Relaxed structures from a DFT study of F on O's site next to Ti on Hf's site in HfO2 (P21/c)

They can include metastable forms and reference structures, such as a clean host or a free molecule. Learned potentials proposed many of the starting structures, and made any amorphous part.

A periodic cell (FHf47O95Ti, charge +1), relaxed in r2SCAN:
144
Lattice="-4.2421 10.3633 -5.2226 4.2421 10.3633 5.2226 11.0983 -5.1817 -5.2226" pbc="T T T"
Hf 7.747 7.602 -8.963
O 6.298 6.437 -7.913
O 6.647 3.906 -7.71
O 6.699 9.087 -7.717
O 8.476 1.746 -7.006
O 3.395 6.891 -7.031
F 8.571 6.915 -6.966
Hf 5.071 2.788 -6.751
Hf -0.015 8.003 -6.741
Hf 5.095 7.991 -6.739
Hf 7.31 0.219 -6.307
Hf 7.251 5.32 -6.261
Hf 2.197 5.396 -6.314
Hf 2.197 10.58 -6.31
Hf 7.325 10.567 -6.322
O 9.029 4.361 -6.065
O 9.091 9.375 -6.059
O 9.044 -0.851 -6.039
O 3.921 4.304 -6.023
O -1.194 9.515 -6.023
O 3.927 9.496 -6.037
O 10.821 6.632 -5.398
O 5.762 11.686 -5.35
O 10.85 -3.835 -5.333
O 5.742 1.348 -5.327
O 10.856 1.347 -5.335
O 0.629 6.522 -5.336
O 5.724 6.514 -5.329
O 0.627 11.698 -5.329
O 10.852 11.7 -5.331
O 6.241 3.865 -5.105
O 1.119 9.038 -5.109
O 6.243 9.024 -5.113
O 8.049 0.862 -4.402
O 2.93 6.05 -4.41
O 8.047 6.069 -4.443
O -2.19 11.243 -4.374
O 2.942 11.235 -4.415
O 8.077 11.205 -4.449
Hf 9.766 -0.209 -4.135
Hf 4.635 4.971 -4.114
Hf 9.763 4.983 -4.144
Hf 4.66 10.144 -4.134
Hf 9.791 10.131 -4.127
Hf -0.458 10.165 -4.121
Hf 9.781 15.328 -4.132
Hf 6.875 2.371 -3.682
Hf 11.983 2.382 -3.701
Hf 1.757 7.566 -3.702
Hf 6.87 7.56 -3.688
Hf 11.983 7.566 -3.712
Hf 1.757 12.724 -3.69
Hf 6.882 12.723 -3.718
Hf 11.989 12.737 -3.692
O 8.624 -1.74 -3.424
O 3.472 3.465 -3.399
O 8.599 3.475 -3.431
O -1.633 8.64 -3.424
O 3.484 8.638 -3.423
O 8.593 8.646 -3.413
O 3.468 13.836 -3.411
O 8.6 13.81 -3.433
O -1.606 13.787 -3.306
O 10.424 1.244 -2.72
O 5.302 1.255 -2.715
O 5.299 6.437 -2.714
O 10.417 6.435 -2.743
O 0.184 6.452 -2.722
O 5.305 11.62 -2.735
O 10.416 11.602 -2.721
O 0.17 11.65 -2.712
O 5.311 16.803 -2.724
O 5.808 -1.258 -2.499
O 0.677 3.934 -2.497
O 5.788 3.922 -2.483
O 10.914 3.92 -2.498
O 0.678 9.124 -2.502
O 5.792 9.106 -2.495
O 10.915 9.103 -2.504
O 5.805 14.282 -2.506
O 0.646 14.262 -2.424
O 2.493 1.724 -1.792
O 7.623 1.724 -1.805
O 12.748 1.693 -1.811
O 2.501 6.902 -1.799
O 7.62 6.895 -1.804
O 12.723 6.91 -1.807
O 2.509 12.09 -1.802
O 7.617 12.065 -1.825
O 2.504 17.292 -1.792
Hf -0.9 2.807 -1.538
Hf 4.215 2.805 -1.507
Hf 9.341 2.813 -1.521
Hf -0.892 7.999 -1.53
Hf 4.212 7.997 -1.514
Hf 9.334 7.989 -1.522
Hf 4.228 13.176 -1.527
Ti -0.775 13.299 -1.488
Hf 1.322 0.214 -1.083
Hf 1.325 5.409 -1.09
Hf 6.432 5.401 -1.073
Hf 11.559 5.397 -1.091
Hf 1.299 10.614 -1.102
Hf 6.432 10.575 -1.085
Hf 1.347 15.785 -1.072
O 3.022 4.287 -0.765
O 8.156 4.309 -0.803
O 13.282 4.313 -0.805
O 3.03 9.507 -0.816
O 8.158 9.491 -0.803
O 3.059 14.691 -0.811
O 4.855 6.515 -0.102
O 9.994 6.515 -0.116
O 4.862 11.698 -0.114
O 0.253 3.846 0.114
O 10.473 3.841 0.11
O 5.348 9.033 0.117
O 10.478 9.032 0.111
O 0.222 9.059 0.108
O 0.266 14.234 0.096
O 5.366 14.21 0.112
O 0.249 19.397 0.124
O 5.344 3.853 0.152
O 2.053 6.033 0.823
O 12.311 6.049 0.812
O 7.184 6.059 0.813
O 2.025 11.22 0.808
O 7.185 11.242 0.804
O 2.066 16.41 0.824
Hf 3.765 4.956 1.116
Hf 8.901 4.962 1.09
Hf 3.768 10.15 1.08
Hf 8.9 10.147 1.09
Hf 3.798 15.331 1.09
Hf 6.003 7.56 1.525
Hf 11.122 7.553 1.521
Hf 5.998 12.734 1.526
O 2.609 8.631 1.8
O 7.724 8.65 1.808
O 2.614 13.816 1.788
O 4.446 6.422 2.505
O 4.423 11.62 2.496
O 4.916 9.109 2.73
Hf 3.356 7.988 3.702

A periodic cell (FHf47O95Ti, net moment 1 μB), relaxed in r2SCAN:
144
Lattice="-4.2421 10.3633 -5.2226 4.2421 10.3633 5.2226 11.0983 -5.1817 -5.2226" pbc="T T T"
Hf 7.647 7.504 -8.934
O 6.159 6.424 -7.955
O 6.665 3.926 -7.723
O 6.673 9.091 -7.722
O 8.493 6.923 -7.06
O 8.489 1.728 -7.02
O 3.372 6.909 -7.02
Hf 5.096 2.806 -6.745
Hf -0.02 7.995 -6.745
Hf 5.081 7.999 -6.733
Hf 7.31 0.218 -6.31
Hf 2.194 5.398 -6.311
Hf 7.326 5.399 -6.31
Hf 2.188 10.594 -6.304
Hf 7.315 10.574 -6.312
O 9.039 9.485 -6.057
O 9.037 -0.858 -6.036
O 3.918 4.312 -6.034
O 9.044 4.321 -6.037
O -1.198 9.504 -6.025
O 3.912 9.507 -6.033
O 10.833 -3.861 -5.331
O 5.741 1.34 -5.335
O 10.866 1.323 -5.331
O 0.626 6.52 -5.335
O 5.748 6.519 -5.342
O 10.855 6.52 -5.329
O 0.61 11.71 -5.327
O 5.738 11.698 -5.334
O 10.847 11.687 -5.342
O 6.237 3.851 -5.115
O 1.111 9.035 -5.105
O 6.223 9.033 -5.109
O 8.049 0.862 -4.407
O 2.941 6.054 -4.417
O 8.062 6.052 -4.422
O 2.92 11.242 -4.404
O 8.048 11.217 -4.414
O -2.177 11.268 -4.415
Hf 9.77 -0.213 -4.134
Hf 9.779 4.949 -4.129
Hf 4.662 4.968 -4.137
Hf 9.774 10.148 -4.137
Hf -0.459 10.153 -4.131
Hf 4.644 10.157 -4.131
Hf 9.755 15.295 -4.147
Hf 12.014 2.347 -3.702
Hf 6.87 2.375 -3.696
Hf 1.761 7.554 -3.699
Hf 6.878 7.557 -3.699
Hf 11.995 7.552 -3.685
Hf 6.866 12.729 -3.699
Hf 11.994 12.733 -3.702
Hf 1.729 12.779 -3.708
O 8.606 -1.734 -3.424
O 3.475 3.481 -3.403
O 8.599 3.452 -3.426
O -1.632 8.646 -3.419
O 3.482 8.64 -3.422
O 8.604 8.635 -3.43
F -1.687 13.839 -3.44
O 3.474 13.83 -3.421
O 8.595 13.8 -3.427
O 10.42 1.244 -2.721
O 5.302 1.259 -2.719
O 0.19 6.446 -2.725
O 5.302 6.44 -2.727
O 10.42 6.43 -2.723
O 0.158 11.637 -2.723
O 5.294 11.621 -2.721
O 10.418 11.617 -2.727
O 5.306 16.802 -2.723
O 5.802 -1.253 -2.494
O 0.683 3.933 -2.491
O 5.798 3.929 -2.51
O 10.915 3.917 -2.501
O 0.684 9.118 -2.499
O 5.797 9.112 -2.5
O 10.911 9.107 -2.497
O 0.606 14.28 -2.516
O 5.794 14.286 -2.499
O 2.503 1.729 -1.801
O 7.614 1.73 -1.798
O 12.728 1.727 -1.795
O 2.509 6.902 -1.797
O 7.616 6.912 -1.806
O 12.729 6.91 -1.793
O 2.477 12.108 -1.793
O 7.614 12.086 -1.803
O 2.51 17.269 -1.797
Hf -0.889 2.815 -1.528
Hf 4.226 2.833 -1.501
Hf 9.341 2.807 -1.523
Hf -0.879 7.982 -1.523
Hf 4.232 7.992 -1.523
Hf 9.333 7.989 -1.522
Hf -0.857 13.151 -1.476
Hf 4.211 13.176 -1.523
Hf 1.33 0.222 -1.094
Hf 1.358 5.389 -1.062
Hf 6.435 5.391 -1.081
Hf 11.552 5.391 -1.09
Hf 1.337 10.578 -1.09
Hf 6.438 10.583 -1.084
Hf 1.308 15.76 -1.12
O 8.177 4.326 -0.819
O 13.279 4.308 -0.822
O 3.056 9.508 -0.818
O 8.163 9.501 -0.809
O 3.039 14.685 -0.818
O 3.046 4.294 -0.749
O 4.877 6.534 -0.111
O 9.986 6.519 -0.113
O 4.864 11.704 -0.109
O 0.242 3.822 0.122
O 10.478 3.844 0.113
O 5.402 3.864 0.092
O 0.252 9.02 0.113
O 5.364 9.038 0.112
O 10.475 9.032 0.116
O 0.248 14.2 0.116
O 5.353 14.217 0.114
O 0.25 19.383 0.108
O 2.085 6.006 0.831
O 12.288 6.034 0.815
O 7.193 6.059 0.807
O 2.06 11.219 0.82
O 7.183 11.241 0.81
O 2.057 16.409 0.803
Ti 3.843 5.08 1
Hf 8.901 4.966 1.086
Hf 3.795 10.149 1.09
Hf 8.901 10.149 1.094
Hf 3.782 15.338 1.085
Hf 6.003 7.552 1.523
Hf 11.117 7.555 1.523
Hf 6.007 12.747 1.529
O 2.628 8.624 1.786
O 7.727 8.649 1.809
O 2.615 13.82 1.801
O 4.462 6.445 2.494
O 4.43 11.627 2.503
O 4.93 9.12 2.72
Hf 3.366 7.972 3.683

A periodic cell (FHf47O95Ti, charge -1, net moment 2 μB), relaxed in r2SCAN:
144
Lattice="-4.2421 10.3633 -5.2226 4.2421 10.3633 5.2226 11.0983 -5.1817 -5.2226" pbc="T T T"
Hf 7.652 7.502 -8.933
O 6.159 6.424 -7.956
O 6.665 3.925 -7.726
O 6.676 9.092 -7.721
O 8.491 6.918 -7.055
O 8.484 1.726 -7.018
O 3.372 6.916 -7.014
Hf -0.025 7.988 -6.752
Hf 5.096 2.804 -6.745
Hf 5.084 8.001 -6.735
Hf 7.307 0.216 -6.302
Hf 2.194 5.397 -6.314
Hf 7.328 5.397 -6.314
Hf 2.186 10.595 -6.303
Hf 7.317 10.578 -6.312
O 9.038 9.487 -6.052
O 9.032 -0.862 -6.033
O 3.925 4.321 -6.047
O 9.045 4.318 -6.038
O -1.205 9.488 -6.022
O 3.915 9.512 -6.04
O 10.836 -3.861 -5.332
O 5.737 1.339 -5.331
O 10.83 1.323 -5.337
O 0.629 6.518 -5.337
O 5.751 6.517 -5.349
O 10.856 6.518 -5.329
O 0.597 11.69 -5.328
O 5.737 11.7 -5.333
O 10.84 11.684 -5.314
O 6.24 3.847 -5.126
O 1.112 9.031 -5.106
O 6.221 9.032 -5.11
O 8.044 0.854 -4.402
O 2.942 6.048 -4.419
O 8.063 6.047 -4.425
O 2.92 11.24 -4.409
O 8.041 11.211 -4.407
O -2.179 11.26 -4.414
Hf 9.777 -0.208 -4.137
Hf 9.781 4.947 -4.129
Hf 4.666 4.964 -4.143
Hf -0.456 10.149 -4.131
Hf 9.772 10.149 -4.13
Hf 4.642 10.158 -4.134
Hf 9.754 15.295 -4.149
Hf 12.017 2.343 -3.706
Hf 6.867 2.374 -3.697
Hf 1.766 7.552 -3.7
Hf 6.878 7.553 -3.701
Hf 11.995 7.553 -3.683
Hf 6.864 12.728 -3.697
Hf 11.992 12.73 -3.699
Hf 1.722 12.786 -3.713
O 8.61 -1.735 -3.425
O 8.602 3.443 -3.436
O 3.487 3.461 -3.431
O -1.635 8.643 -3.418
O 3.485 8.642 -3.431
O 8.604 8.633 -3.432
F -1.688 13.815 -3.424
O 3.481 13.828 -3.421
O 8.599 13.793 -3.43
O 5.306 1.249 -2.722
O 10.417 1.244 -2.718
O 0.193 6.449 -2.727
O 5.305 6.439 -2.742
O 10.421 6.437 -2.728
O 0.156 11.629 -2.72
O 5.296 11.617 -2.721
O 10.414 11.616 -2.716
O 5.316 16.797 -2.726
O 5.799 -1.259 -2.493
O 0.681 3.931 -2.494
O 5.801 3.932 -2.537
O 10.901 3.932 -2.495
O 0.686 9.115 -2.501
O 5.802 9.11 -2.5
O 10.907 9.109 -2.49
O 0.655 14.24 -2.469
O 5.798 14.282 -2.497
O 2.507 1.712 -1.812
O 7.612 1.735 -1.798
O 12.717 1.74 -1.78
O 2.519 6.905 -1.81
O 7.624 6.909 -1.819
O 12.729 6.913 -1.791
O 2.495 12.086 -1.802
O 7.612 12.089 -1.797
O 2.537 17.234 -1.812
Hf -0.884 2.82 -1.528
Hf 4.233 2.831 -1.507
Hf 9.342 2.811 -1.525
Hf -0.877 7.977 -1.523
Hf 4.242 7.993 -1.519
Hf 9.329 7.985 -1.524
Hf -0.853 13.154 -1.472
Hf 4.207 13.178 -1.525
Hf 1.331 0.221 -1.098
Hf 6.426 5.39 -1.078
Hf 11.554 5.393 -1.089
Hf 1.34 10.578 -1.092
Hf 6.433 10.582 -1.08
Hf 1.301 15.761 -1.12
Hf 1.386 5.394 -1.042
O 3.047 4.273 -0.804
O 8.201 4.34 -0.833
O 13.277 4.322 -0.815
O 3.052 9.5 -0.811
O 8.163 9.501 -0.812
O 3.037 14.675 -0.807
O 9.995 6.524 -0.115
O 4.915 6.572 -0.139
O 4.865 11.712 -0.108
O 5.486 3.819 0.032
O 0.243 3.819 0.122
O 10.489 3.841 0.117
O 0.251 9.02 0.111
O 10.471 9.032 0.12
O 5.362 9.055 0.121
O 0.239 14.202 0.131
O 5.359 14.221 0.113
O 0.25 19.379 0.109
O 2.053 6.049 0.814
O 12.288 6.035 0.825
O 7.216 6.06 0.794
O 2.063 11.23 0.814
O 7.18 11.236 0.809
O 2.062 16.414 0.8
Ti 3.89 5.023 1.015
Hf 8.902 4.964 1.079
Hf 3.795 10.148 1.096
Hf 8.891 10.139 1.097
Hf 3.787 15.339 1.088
Hf 5.979 7.519 1.52
Hf 11.119 7.557 1.524
Hf 6.007 12.748 1.529
O 2.618 8.646 1.803
O 7.719 8.641 1.807
O 2.608 13.83 1.808
O 4.423 11.633 2.503
O 4.445 6.501 2.558
O 4.934 9.133 2.721
Hf 3.373 7.968 3.687
